Relaxed surfaces of Ni2CoO4 (Fd-3m)

Miller indices refer to the conventional cell with roughly a = 8.1 Å. A slab's termination, or an adsorbate's site, needn't be the most stable one. Unless it was free, the lattice is the bulk crystal's, which may come from another functional.

A (100) slab (4 Co, 8 Ni and 16 O atoms, net moment 4 μB), relaxed in RPBE with the first 14 atoms held:
28
Lattice="5.8439 0 0 0 5.8439 0 0 0 21.3157" pbc="T T F"
O 0.091 0 9.076
O 2.831 0 9.076
Ni 1.461 1.461 9.14
Ni 1.461 4.383 9.14
O 0.091 2.922 9.205
O 2.831 2.922 9.205
Co 4.383 0 10.173
O 1.461 1.552 11.142
O 1.461 4.292 11.142
Ni 0 2.922 11.207
Ni 2.922 2.922 11.207
O 4.383 1.552 11.271
O 4.383 4.292 11.271
Co 1.461 0 12.24
O 4.383 1.278 7.025
O 4.383 4.563 7.025
Ni 2.931 5.842 7.113
Ni 5.834 5.842 7.113
O 1.461 1.216 7.184
O 1.461 4.622 7.196
Co 4.383 2.919 7.995
O 3.021 0.044 13.339
O 5.745 0.044 13.339
Ni 4.383 1.419 13.257
Ni 4.383 4.457 13.266
O 3.089 2.878 13.366
O 5.677 2.878 13.366
Co 1.461 2.172 13.698

A (100) slab (4 Co, 8 Ni and 16 O atoms, net moment 4 μB), relaxed in RPBE with the first 14 atoms held:
28
Lattice="5.8439 0 0 0 5.8439 0 0 0 21.3157" pbc="T T F"
Co 1.461 2.172 6.368
O 3.021 0.044 6.727
O 5.745 0.044 6.727
O 3.089 2.878 6.699
O 5.677 2.878 6.699
Ni 4.383 1.419 6.808
Ni 4.383 4.457 6.8
Co 1.461 0 7.826
O 4.383 1.552 8.795
O 4.383 4.292 8.795
O 1.461 1.552 8.923
Ni 0 2.922 8.859
Ni 2.922 2.922 8.859
O 1.461 4.292 8.923
Co 4.383 0.003 9.848
O 0.1 0.002 10.864
O 2.822 0.002 10.864
Ni 1.461 1.459 10.93
O 0.086 2.924 10.926
O 2.836 2.924 10.926
Ni 1.461 4.388 10.92
Co 4.383 2.92 12.076
O 1.461 1.207 12.848
O 1.461 4.631 12.83
Ni 2.933 5.842 12.895
Ni 5.833 5.842 12.895
O 4.383 1.266 13.004
O 4.383 4.576 13.004

A (100) slab with S added as an adsorbate (4 Co, 8 Ni, 16 O and 1 S atoms, net moment 4 μB), relaxed in RPBE with the first 14 atoms held:
29
Lattice="5.8439 0 0 0 5.8439 0 0 0 21.3157" pbc="T T F"
O 4.383 1.278 5.775
O 4.383 4.563 5.775
O 1.461 1.216 5.934
O 1.461 4.622 5.946
Ni 2.931 5.842 5.863
Ni 5.834 5.842 5.863
Co 4.383 2.919 6.745
O 0.091 0 7.826
O 2.831 0 7.826
Ni 1.461 1.461 7.89
Ni 1.461 4.383 7.89
O 0.091 2.922 7.955
O 2.831 2.922 7.955
Co 4.383 0 8.923
O 1.463 1.557 9.874
Ni 2.951 2.932 9.939
O 1.472 4.281 9.883
O 4.398 1.54 9.998
Ni 5.837 2.924 9.964
O 4.393 4.301 10.019
Co 1.301 0.022 10.993
O 3.071 2.921 11.92
Ni 4.385 1.38 12.038
Ni 4.449 4.346 12.047
O 5.738 2.831 12.137
O 5.695 5.785 12.126
O 2.948 5.736 12.214
Co 1.549 2.277 12.734
S 2.675 0.647 13.775

A (100) slab (4 Co, 8 Ni and 16 O atoms, net moment 4 μB), relaxed in RPBE with the first 14 atoms held:
28
Lattice="5.8439 0 0 0 5.8439 0 0 0 21.3157" pbc="T T F"
O 4.383 1.278 5.775
O 4.383 4.563 5.775
O 1.461 1.216 5.934
O 1.461 4.622 5.946
Ni 2.931 5.842 5.863
Ni 5.834 5.842 5.863
Co 4.383 2.919 6.745
O 0.091 0 7.826
O 2.831 0 7.826
Ni 1.461 1.461 7.89
Ni 1.461 4.383 7.89
O 0.091 2.922 7.955
O 2.831 2.922 7.955
Co 4.383 0 8.923
Ni 2.965 2.921 9.936
Ni 5.802 2.921 9.934
O 1.461 4.264 9.902
O 4.384 1.543 10.013
O 4.384 4.295 10.008
O 1.46 1.541 10.142
Co 1.461 5.686 11.202
Ni 4.383 1.337 12.033
Ni 4.383 4.361 12.045
Co 1.458 2.274 12.099
O 3.071 5.773 12.142
O 5.695 5.773 12.144
O 3.144 2.825 12.202
O 5.618 2.825 12.218
